Relaxed structures from a DFT study of Si on As's site at the coherent twin boundary on (111) in GaAs (F-43m); a rotation twin

They can include metastable forms, forms that only their symmetry keeps from distorting, and reference structures, such as a clean host or a free molecule. Many lattices were held, and may come from another functional. Learned potentials proposed many of the starting structures, and made any amorphous part.

A periodic cell with the fault and a point defect at one site (119 As, 120 Ga and 1 Si atoms, charge -1), relaxed in r2SCAN:
240
Lattice="12.0318 -6.9465 0 0 13.8931 0 0 0 32.7749" pbc="T T T"
As 6.015 -3.473 2.446
As 10.024 -3.472 2.438
As 0.002 0 2.444
As 4.009 0 2.443
As 8.02 0 2.445
As 2.005 3.471 2.443
As 6.019 3.475 2.438
As 10.028 3.474 2.445
As 0 6.945 2.446
As 4.01 6.944 2.445
As 8.023 6.947 2.445
As 2.006 10.416 2.438
Ga 8.022 -4.629 3.267
Ga 12.027 -4.628 3.268
Ga 6.013 -1.156 3.271
Ga 10.025 -1.159 3.267
Ga 4.016 2.318 3.267
Ga 8.022 2.317 3.267
Ga 2.005 5.784 3.271
Ga 6.018 5.788 3.267
Ga 10.03 5.791 3.271
Ga 0.002 9.261 3.267
Ga 4.01 9.261 3.267
Ga 2.006 12.729 3.268
As 8.025 -4.632 5.717
As 6.012 -1.156 5.721
As 10.029 -1.16 5.717
As 2.007 -1.145 5.706
As 0.013 2.308 5.706
As 4.001 2.308 5.705
As 8.02 2.314 5.717
As 2.006 5.782 5.721
As 6.016 5.786 5.717
As 10.033 5.791 5.72
As 0.002 9.263 5.717
As 4.011 9.263 5.717
Ga 10.038 -5.781 6.547
Ga 8.019 -2.314 6.54
Ga 6.007 1.166 6.547
Ga 10.028 1.157 6.539
Ga -0.001 4.617 6.547
Ga 4.014 4.617 6.547
Ga 8.026 4.632 6.54
Ga 2.007 8.1 6.54
Ga 6.018 8.104 6.539
Ga 0.014 11.582 6.547
Ga 4 11.582 6.547
Ga 2.007 1.157 6.615
As 10.031 -5.776 9.014
As 8.021 -2.315 9.008
As 12.023 -2.326 9.014
Si 2.007 1.157 9.005
As 6.015 1.17 9.014
As 10.028 1.157 9.006
As 4.023 4.621 9.014
As 8.025 4.631 9.008
As 2.007 8.101 9.008
As 6.018 8.103 9.006
As 0.014 11.572 9.014
As 3.999 11.572 9.014
Ga 6.008 -1.154 9.806
Ga 10.031 -1.159 9.815
Ga 2.006 -1.084 9.797
Ga 0.067 2.276 9.798
Ga 3.947 2.276 9.797
Ga 8.022 2.311 9.815
Ga 2.007 5.777 9.806
Ga 6.014 5.788 9.815
Ga 10.037 5.793 9.806
Ga -0.001 9.263 9.815
Ga 4.014 9.263 9.815
Ga 8.023 9.258 9.815
As 8.024 -4.629 12.276
As 12.025 -4.626 12.27
As 6.012 -1.155 12.27
As 10.027 -1.16 12.276
As 4.022 2.321 12.269
As 8.023 2.317 12.276
As 2.007 5.781 12.27
As 6.02 5.787 12.276
As 10.034 5.792 12.27
As 0.004 9.261 12.276
As 4.011 9.261 12.276
As 2.007 12.724 12.27
Ga 6.016 -3.471 13.084
Ga 10.033 -3.477 13.095
Ga 0.013 0.006 13.083
Ga 4.001 0.006 13.083
Ga 8.02 -0.001 13.085
Ga 2.007 3.459 13.083
Ga 6.013 3.47 13.095
Ga 10.03 3.476 13.085
Ga 0.004 6.943 13.084
Ga 4.01 6.943 13.085
Ga 8.026 6.945 13.085
Ga 2.007 10.425 13.095
As 6.016 -3.472 15.548
As 0.001 0 15.548
As 4.012 0 15.548
As 8.021 0 15.548
As 2.006 3.473 15.548
As 10.029 3.474 15.548
As 0.002 6.945 15.548
As 4.011 6.945 15.548
As 8.024 6.946 15.548
As 10.024 -3.472 15.556
As 6.02 3.475 15.556
As 2.006 10.416 15.556
Ga 10.029 -5.789 16.366
Ga 4.011 -2.315 16.366
Ga 8.02 -2.315 16.368
Ga 2.006 1.157 16.364
Ga 6.015 1.157 16.366
Ga 10.028 1.157 16.362
Ga 0.002 4.629 16.366
Ga 4.011 4.629 16.366
Ga 8.024 4.632 16.368
Ga 2.006 8.101 16.368
Ga 6.017 8.104 16.362
Ga 0.002 11.579 16.366
As 10.026 -5.789 18.827
As 4.011 -2.315 18.827
As 8.02 -2.315 18.828
As 2.005 1.158 18.826
As 6.016 1.157 18.827
As 10.027 1.158 18.824
As 0 4.631 18.827
As 4.01 4.631 18.827
As 8.023 4.632 18.829
As 2.006 8.102 18.828
As 6.016 8.104 18.824
As 0 11.578 18.827
Ga 8.02 -4.631 19.643
Ga 2.005 -1.158 19.644
Ga 6.015 -1.158 19.646
Ga 10.026 -1.158 19.643
Ga 0 2.315 19.643
Ga 4.01 2.315 19.644
Ga 8.021 2.315 19.643
Ga 2.005 5.788 19.646
Ga 6.016 5.789 19.643
Ga 10.027 5.789 19.646
Ga 0 9.261 19.643
Ga 4.011 9.262 19.643
As 8.02 -4.631 22.101
As 2.004 -1.157 22.101
As 6.014 -1.157 22.103
As 10.025 -1.157 22.101
As -0.001 2.316 22.101
As 4.01 2.316 22.101
As 8.02 2.316 22.101
As 12.031 2.316 22.101
As 2.004 5.789 22.102
As 6.015 5.789 22.101
As 10.026 5.789 22.103
As 4.01 9.262 22.1
Ga 6.014 -3.474 22.926
Ga 10.025 -3.473 22.925
Ga -0.001 0 22.927
Ga 4.009 0 22.926
Ga 8.02 0 22.925
Ga 12.03 0 22.926
Ga 2.004 3.473 22.926
Ga 6.014 3.473 22.926
Ga 10.025 3.473 22.926
Ga 4.009 6.947 22.925
Ga 8.019 6.947 22.926
Ga 2.004 10.42 22.925
As 12.031 -6.945 25.396
As 6.014 -3.473 25.396
As 10.025 -3.472 25.395
As 4.009 0.001 25.396
As 8.02 0.001 25.395
As 12.03 0.001 25.396
As 2.004 3.474 25.396
As 6.014 3.474 25.396
As 10.025 3.474 25.395
As 4.009 6.947 25.395
As 8.019 6.947 25.395
As 2.004 10.421 25.395
Ga 8.02 -4.63 26.218
Ga 12.03 -4.63 26.218
Ga 2.004 -1.157 26.218
Ga 6.014 -1.157 26.217
Ga 10.025 -1.157 26.218
Ga 4.009 2.317 26.218
Ga 8.02 2.316 26.218
Ga 12.031 2.316 26.218
Ga 2.004 5.79 26.217
Ga 6.015 5.79 26.218
Ga 10.026 5.79 26.217
Ga 4.009 9.263 26.218
As 8.019 -4.63 28.671
As 12.03 -4.63 28.671
As 2.004 -1.157 28.671
As 6.013 -1.157 28.669
As 10.024 -1.157 28.671
As 4.009 2.316 28.671
As 8.02 2.316 28.671
As 12.03 2.316 28.671
As 2.004 5.788 28.669
As 6.014 5.79 28.671
As 10.025 5.79 28.669
As 4.009 9.262 28.67
Ga 10.025 -5.788 29.492
Ga 4.009 -2.315 29.492
Ga 8.018 -2.314 29.491
Ga 12.03 -2.314 29.492
Ga 2.004 1.158 29.493
Ga 6.015 1.159 29.492
Ga 10.025 1.158 29.493
Ga 4.009 4.632 29.492
Ga 8.021 4.632 29.491
Ga 12.03 4.632 29.492
Ga 2.004 8.104 29.491
Ga 6.015 8.105 29.493
As 10.026 -5.788 31.944
As 4.01 -2.316 31.944
As 8.018 -2.314 31.943
As 12.03 -2.315 31.944
As 2.004 1.158 31.945
As 6.015 1.158 31.944
As 10.026 1.158 31.946
As 4.01 4.631 31.944
As 8.022 4.632 31.943
As 2.004 8.101 31.943
As 6.015 8.104 31.946
As -0.001 11.577 31.944
Ga 6.014 -3.473 32.77
Ga 10.023 -3.471 32.764
Ga -0.001 0 32.77
Ga 4.01 0 32.769
Ga 8.02 0.001 32.769
Ga 2.004 3.474 32.768
Ga 6.018 3.475 32.764
Ga 10.027 3.474 32.768
Ga -0.001 6.946 32.77
Ga 4.01 6.946 32.768
Ga 8.021 6.947 32.768
Ga 2.005 10.417 32.764

A periodic cell with the fault and a point defect at one site (119 As, 120 Ga and 1 Si atoms, charge -1), relaxed in r2SCAN:
240
Lattice="12.0318 -6.9465 0 0 13.8931 0 0 0 32.7749" pbc="T T T"
Ga 0.003 0.002 -0.003
As 6.015 -3.472 2.444
As 10.028 -3.472 2.443
As 0.006 0.004 2.448
As 4.011 0.013 2.436
As 8.015 0.004 2.448
As 2.016 3.467 2.436
As 6.005 3.467 2.437
As 10.025 3.474 2.443
As 0 6.945 2.444
As 4.011 6.939 2.448
As 8.021 6.945 2.443
As 2.007 10.421 2.443
Ga 8.022 -4.63 3.259
Ga 2.018 -1.154 3.269
Ga 6.003 -1.154 3.269
Ga 10.022 -1.154 3.261
Ga 0.01 2.325 3.269
Ga 4.011 2.316 3.34
Ga 8.012 2.325 3.268
Ga 2.002 5.776 3.269
Ga 6.02 5.777 3.269
Ga 10.032 5.792 3.261
Ga 0 9.263 3.258
Ga 4.011 9.257 3.261
As 8.021 -4.631 5.711
As 10.029 -1.158 5.715
As 1.997 -1.149 5.721
As 6.025 -1.149 5.721
As 0.003 2.304 5.72
Si 4.011 2.316 5.715
As 8.019 2.304 5.721
As 2.017 5.793 5.721
As 6.005 5.793 5.721
As 10.025 5.788 5.715
As 0.001 9.262 5.711
As 4.011 9.264 5.715
Ga 10.028 -5.784 6.524
Ga 4.011 -2.305 6.519
Ga 8.018 -2.316 6.524
Ga 2.07 1.195 6.506
Ga 5.953 1.195 6.505
Ga 10.027 1.162 6.525
Ga 0.009 4.626 6.519
Ga 4.012 4.558 6.505
Ga 8.013 4.627 6.519
Ga 2.003 8.102 6.524
Ga 6.019 8.103 6.525
Ga 0.004 11.577 6.524
As 10.027 -5.788 9
As 4.011 -2.312 8.999
As 8.021 -2.315 9
As 2.001 1.155 8.996
As 6.021 1.155 8.995
As 10.026 1.158 9.001
As 0.004 4.629 8.999
As 4.011 4.637 8.996
As 8.018 4.629 8.999
As 2.006 8.104 9
As 6.016 8.103 9.001
As 0.001 11.578 9
Ga 8.021 -4.631 9.816
Ga 10.03 -1.16 9.813
Ga 2.005 -1.149 9.817
Ga 6.016 -1.149 9.817
Ga 0.007 2.311 9.818
Ga 4.011 2.315 9.808
Ga 8.014 2.311 9.818
Ga 2.013 5.785 9.817
Ga 6.008 5.784 9.818
Ga 10.023 5.787 9.813
Ga 0 9.262 9.815
Ga 4.011 9.266 9.813
As 8.022 -4.631 12.276
As 2.007 -1.159 12.278
As 6.016 -1.16 12.278
As 10.026 -1.157 12.274
As 0 2.317 12.278
As 4.011 2.316 12.273
As 8.023 2.318 12.278
As 2.004 5.789 12.278
As 6.019 5.789 12.278
As 10.028 5.789 12.274
As 0.001 9.262 12.276
As 4.011 9.261 12.275
Ga 6.016 -3.474 13.093
Ga 10.027 -3.472 13.092
Ga 0.001 0.001 13.091
Ga 4.011 0.003 13.091
Ga 8.02 0.001 13.09
Ga 2.008 3.472 13.091
Ga 6.014 3.472 13.092
Ga 10.027 3.474 13.092
Ga -0.001 6.946 13.092
Ga 4.011 6.945 13.09
Ga 8.023 6.946 13.092
Ga 2.006 10.419 13.092
As 6.016 -3.474 15.553
As 10.026 -3.473 15.553
As 0 0 15.552
As 4.011 0 15.552
As 8.021 0 15.551
As 2.005 3.473 15.552
As 6.016 3.473 15.553
As 10.027 3.474 15.553
As 0 6.947 15.553
As 4.011 6.946 15.552
As 8.022 6.947 15.553
As 2.006 10.419 15.553
Ga 10.027 -5.789 16.37
Ga 4.011 -2.316 16.37
Ga 8.021 -2.315 16.37
Ga 2.005 1.158 16.37
Ga 6.016 1.158 16.37
Ga 10.026 1.158 16.37
Ga 0 4.631 16.369
Ga 4.011 4.631 16.37
Ga 8.021 4.631 16.37
Ga 2.005 8.103 16.37
Ga 6.016 8.103 16.37
Ga 0 11.578 16.37
As 10.026 -5.789 18.828
As 4.01 -2.316 18.828
As 8.021 -2.315 18.828
As 2.005 1.158 18.828
As 6.016 1.157 18.829
As 10.026 1.158 18.828
As 0 4.631 18.828
As 4.01 4.631 18.829
As 8.021 4.631 18.828
As 2.005 8.104 18.828
As 6.016 8.104 18.829
As 0 11.577 18.828
Ga 8.02 -4.631 19.647
Ga 2.005 -1.158 19.647
Ga 6.015 -1.158 19.647
Ga 10.026 -1.158 19.647
Ga 0 2.315 19.647
Ga 4.01 2.315 19.647
Ga 8.02 2.315 19.647
Ga 2.004 5.788 19.647
Ga 6.016 5.788 19.647
Ga 10.026 5.789 19.647
Ga -0.001 9.261 19.647
Ga 4.01 9.262 19.647
As 8.021 -4.631 22.102
As 2.005 -1.158 22.102
As 6.015 -1.158 22.102
As 10.026 -1.158 22.102
As 0 2.315 22.102
As 4.01 2.316 22.103
As 8.021 2.316 22.102
As 2.005 5.788 22.102
As 6.016 5.788 22.102
As 10.026 5.789 22.102
As 0 9.262 22.102
As 4.01 9.262 22.102
Ga 6.015 -3.474 22.929
Ga 10.025 -3.474 22.928
Ga -0.001 0 22.928
Ga 4.01 0 22.929
Ga 8.02 0 22.927
Ga 2.004 3.473 22.929
Ga 6.015 3.473 22.929
Ga 10.026 3.473 22.928
Ga -0.001 6.946 22.928
Ga 4.01 6.946 22.927
Ga 8.02 6.946 22.928
Ga 2.004 10.419 22.928
As 6.016 -3.473 25.396
As 10.026 -3.473 25.395
As 0.001 0 25.395
As 4.011 0 25.396
As 8.021 0.001 25.395
As 2.006 3.473 25.396
As 6.016 3.473 25.397
As 10.027 3.473 25.396
As 0 6.947 25.396
As 4.011 6.946 25.394
As 8.021 6.947 25.396
As 2.005 10.42 25.396
Ga 8.022 -4.631 26.22
Ga 2.006 -1.157 26.22
Ga 6.016 -1.157 26.22
Ga 10.026 -1.157 26.218
Ga 0 2.316 26.22
Ga 4.011 2.316 26.222
Ga 8.022 2.316 26.22
Ga 2.006 5.789 26.22
Ga 6.016 5.789 26.22
Ga 10.028 5.79 26.218
Ga 0 9.262 26.22
Ga 4.011 9.261 26.218
As 8.021 -4.631 28.672
As 2.006 -1.157 28.67
As 6.015 -1.157 28.67
As 10.024 -1.156 28.668
As 0 2.316 28.67
As 4.011 2.316 28.672
As 8.021 2.316 28.67
As 2.005 5.789 28.67
As 6.016 5.789 28.67
As 10.028 5.79 28.669
As 0 9.262 28.671
As 4.011 9.26 28.668
Ga 10.028 -5.788 29.494
Ga 8.02 -2.314 29.494
Ga 12.029 -2.313 29.49
Ga 2.005 1.158 29.496
Ga 6.016 1.158 29.496
Ga 10.026 1.159 29.494
Ga 4.011 4.632 29.496
Ga 8.024 4.633 29.49
Ga 2.006 8.104 29.494
Ga 6.016 8.104 29.494
Ga 0.001 11.579 29.494
Ga 4.011 11.575 29.49
As 10.028 -5.787 31.945
As 8.019 -2.314 31.945
As 12.029 -2.313 31.939
As 2.007 1.159 31.945
As 6.014 1.159 31.946
As 10.025 1.159 31.946
As 4.011 4.629 31.945
As 8.024 4.633 31.939
As 2.006 8.103 31.945
As 6.016 8.103 31.946
As 0.002 11.579 31.945
As 4.011 11.574 31.939
Ga 10.026 -3.471 32.767
Ga 4.011 -0.006 32.77
Ga 8.018 0.002 32.772
Ga 12.03 0 32.768
Ga 2 3.477 32.77
Ga 6.021 3.477 32.771
Ga 10.027 3.476 32.767
Ga 4.011 6.943 32.771
Ga 8.024 6.946 32.767
Ga 2.007 10.419 32.767
Ga 6.015 10.419 32.768

A periodic cell with the fault and a point defect at one site (119 As, 120 Ga and 1 Si atoms, charge -1), relaxed in r2SCAN:
240
Lattice="12.0318 -6.9465 0 0 13.8931 0 0 0 32.7749" pbc="T T T"
As 6.017 -3.475 2.443
As 10.027 -3.473 2.442
As 0.002 -0.001 2.444
As 4.012 0.001 2.444
As 8.022 0 2.444
As 2.007 3.472 2.444
As 6.017 3.472 2.444
As 10.029 3.473 2.442
As 0 6.946 2.442
As 4.012 6.946 2.444
As 8.024 6.946 2.442
As 2.007 10.418 2.442
Ga 8.023 -4.631 3.266
Ga 2.008 -1.159 3.266
Ga 6.017 -1.159 3.266
Ga 10.028 -1.158 3.267
Ga 0.001 2.316 3.265
Ga 4.012 2.315 3.273
Ga 8.024 2.317 3.265
Ga 2.005 5.788 3.266
Ga 6.019 5.788 3.266
Ga 10.028 5.789 3.267
Ga 0.002 9.262 3.266
Ga 4.012 9.262 3.267
As 8.022 -4.631 5.716
As 2.006 -1.159 5.714
As 6.016 -1.159 5.714
As 10.028 -1.159 5.717
As 0 2.316 5.713
As 4.012 2.315 5.72
As 8.023 2.316 5.713
As 2.005 5.789 5.714
As 6.018 5.789 5.714
As 10.027 5.788 5.717
As 0.001 9.262 5.716
As 4.011 9.263 5.717
Ga 10.028 -5.789 6.546
Ga 4.012 -2.314 6.549
Ga 8.022 -2.315 6.546
Ga 2.003 1.155 6.547
Ga 6.021 1.156 6.547
Ga 10.027 1.158 6.546
Ga 0.002 4.63 6.548
Ga 4.012 4.636 6.547
Ga 8.021 4.63 6.549
Ga 2.006 8.104 6.546
Ga 6.017 8.104 6.546
Ga 0.002 11.578 6.546
As 10.028 -5.789 9.01
As 4.01 -2.309 9.012
As 8.02 -2.315 9.01
As 2.016 1.163 9
As 6.005 1.163 9
As 10.025 1.157 9.01
As 0.006 4.627 9.012
As 4.01 4.618 9
As 8.015 4.627 9.013
As 2.006 8.103 9.009
As 6.015 8.103 9.009
As 0.001 11.578 9.009
Ga 8.021 -4.632 9.828
Ga 10.031 -1.161 9.828
Ga 2.002 -1.146 9.836
Ga 6.019 -1.146 9.836
Ga 0.009 2.306 9.836
Ga 8.011 2.305 9.836
Ga 2.018 5.785 9.836
Ga 6.003 5.784 9.836
Ga 10.021 5.785 9.828
Ga 0 9.261 9.828
Ga 4.01 9.267 9.828
Ga 4.01 2.315 9.906
As 8.021 -4.631 12.28
As 2.017 -1.162 12.289
As 6.004 -1.161 12.288
As 10.024 -1.157 12.282
As 0.002 2.327 12.289
Si 4.01 2.315 12.281
As 8.018 2.327 12.288
As 1.996 5.78 12.288
As 6.024 5.78 12.288
As 10.027 5.789 12.282
As 0 9.262 12.28
As 4.01 9.26 12.282
Ga 6.017 -3.471 13.086
Ga 10.027 -3.477 13.087
Ga 0.008 0.004 13.08
Ga 8.012 0.005 13.08
Ga 4.01 0.074 13.067
Ga 2.069 3.435 13.067
Ga 5.951 3.435 13.067
Ga 10.025 3.469 13.086
Ga 0.003 6.946 13.086
Ga 4.01 6.936 13.081
Ga 8.017 6.947 13.087
Ga 2.003 10.422 13.087
As 10.026 -3.472 15.549
As 0.005 0.003 15.545
As 4.01 -0.012 15.542
As 8.015 0.003 15.545
As 12.029 -0.002 15.549
As 1.995 3.478 15.542
As 6.025 3.478 15.542
As 10.025 3.475 15.549
As 4.01 6.94 15.546
As 8.022 6.944 15.549
As 2.007 10.419 15.549
As 6.013 10.419 15.549
Ga 10.028 -5.79 16.359
Ga 4.01 -2.311 16.368
Ga 8.019 -2.314 16.359
Ga 2.016 1.164 16.357
Ga 6.003 1.164 16.357
Ga 10.023 1.157 16.359
Ga 0.004 4.628 16.368
Ga 4.01 4.617 16.357
Ga 8.015 4.627 16.368
Ga 2.006 8.102 16.359
Ga 6.013 8.101 16.359
Ga 0 11.58 16.359
As 10.027 -5.789 18.822
As 8.02 -2.315 18.822
As 12.028 -2.314 18.83
As 2.005 1.157 18.822
As 6.015 1.157 18.822
As 10.025 1.158 18.822
As 4.01 4.631 18.821
As 8.024 4.633 18.83
As 2.005 8.102 18.822
As 6.015 8.102 18.822
As 0.001 11.578 18.822
As 4.01 11.573 18.83
Ga 8.02 -4.632 19.636
Ga 2.005 -1.157 19.639
Ga 6.014 -1.157 19.639
Ga 10.023 -1.157 19.642
Ga 0.001 2.315 19.639
Ga 4.01 2.315 19.638
Ga 8.019 2.315 19.639
Ga 2.005 5.787 19.639
Ga 6.014 5.786 19.639
Ga 10.028 5.79 19.641
Ga -0.001 9.261 19.636
Ga 4.01 9.259 19.642
As 8.021 -4.631 22.097
As 2.005 -1.158 22.099
As 6.016 -1.158 22.099
As 10.025 -1.157 22.101
As 0 2.315 22.099
As 4.01 2.315 22.098
As 8.021 2.315 22.099
As 2.005 5.789 22.099
As 6.015 5.789 22.099
As 10.028 5.79 22.1
As 0 9.262 22.097
As 4.011 9.26 22.101
Ga 6.015 -3.474 22.922
Ga 10.026 -3.474 22.921
Ga 0 0 22.924
Ga 4.01 0 22.921
Ga 8.02 0 22.923
Ga 2.005 3.473 22.921
Ga 6.015 3.473 22.922
Ga 10.026 3.473 22.921
Ga 0 6.946 22.922
Ga 4.01 6.945 22.923
Ga 8.021 6.946 22.921
Ga 2.005 10.419 22.921
As 6.017 -3.473 25.394
As 10.027 -3.473 25.393
As 0.001 0 25.395
As 4.011 0 25.394
As 8.022 0 25.395
As 2.006 3.473 25.394
As 6.016 3.473 25.394
As 10.027 3.473 25.393
As 0.001 6.947 25.394
As 4.011 6.946 25.395
As 8.022 6.947 25.393
As 2.006 10.42 25.393
Ga 8.022 -4.631 26.214
Ga 2.007 -1.158 26.215
Ga 6.017 -1.158 26.215
Ga 10.028 -1.158 26.214
Ga 0.001 2.316 26.215
Ga 4.012 2.316 26.215
Ga 8.022 2.316 26.215
Ga 2.006 5.789 26.214
Ga 6.017 5.789 26.214
Ga 10.027 5.789 26.214
Ga 0.001 9.262 26.214
Ga 4.012 9.262 26.214
As 8.022 -4.631 28.669
As 2.006 -1.158 28.669
As 6.017 -1.158 28.669
As 10.028 -1.158 28.669
As 0.001 2.315 28.669
As 4.011 2.315 28.669
As 8.022 2.315 28.669
As 2.006 5.788 28.669
As 6.017 5.788 28.669
As 10.027 5.788 28.669
As 0.001 9.262 28.669
As 4.011 9.262 28.669
Ga 10.028 -5.789 29.488
Ga 4.012 -2.316 29.489
Ga 8.022 -2.316 29.489
Ga 2.006 1.157 29.489
Ga 6.017 1.158 29.489
Ga 10.028 1.158 29.488
Ga 0.001 4.631 29.489
Ga 4.012 4.631 29.489
Ga 8.022 4.631 29.489
Ga 2.006 8.104 29.489
Ga 6.017 8.104 29.489
Ga 0.001 11.578 29.489
As 10.028 -5.789 31.943
As 4.012 -2.316 31.944
As 8.022 -2.316 31.943
As 2.007 1.157 31.944
As 6.017 1.157 31.944
As 10.028 1.157 31.943
As 0.001 4.63 31.944
As 4.012 4.63 31.944
As 8.022 4.63 31.943
As 2.007 8.103 31.943
As 6.017 8.103 31.943
As 0.002 11.577 31.943
Ga 6.017 -3.474 32.765
Ga 10.028 -3.473 32.765
Ga 0.002 0 32.766
Ga 4.012 0 32.766
Ga 8.023 0 32.766
Ga 2.007 3.473 32.766
Ga 6.017 3.473 32.767
Ga 10.029 3.473 32.764
Ga 0.001 6.946 32.765
Ga 4.012 6.946 32.766
Ga 8.023 6.946 32.765
Ga 2.007 10.419 32.765
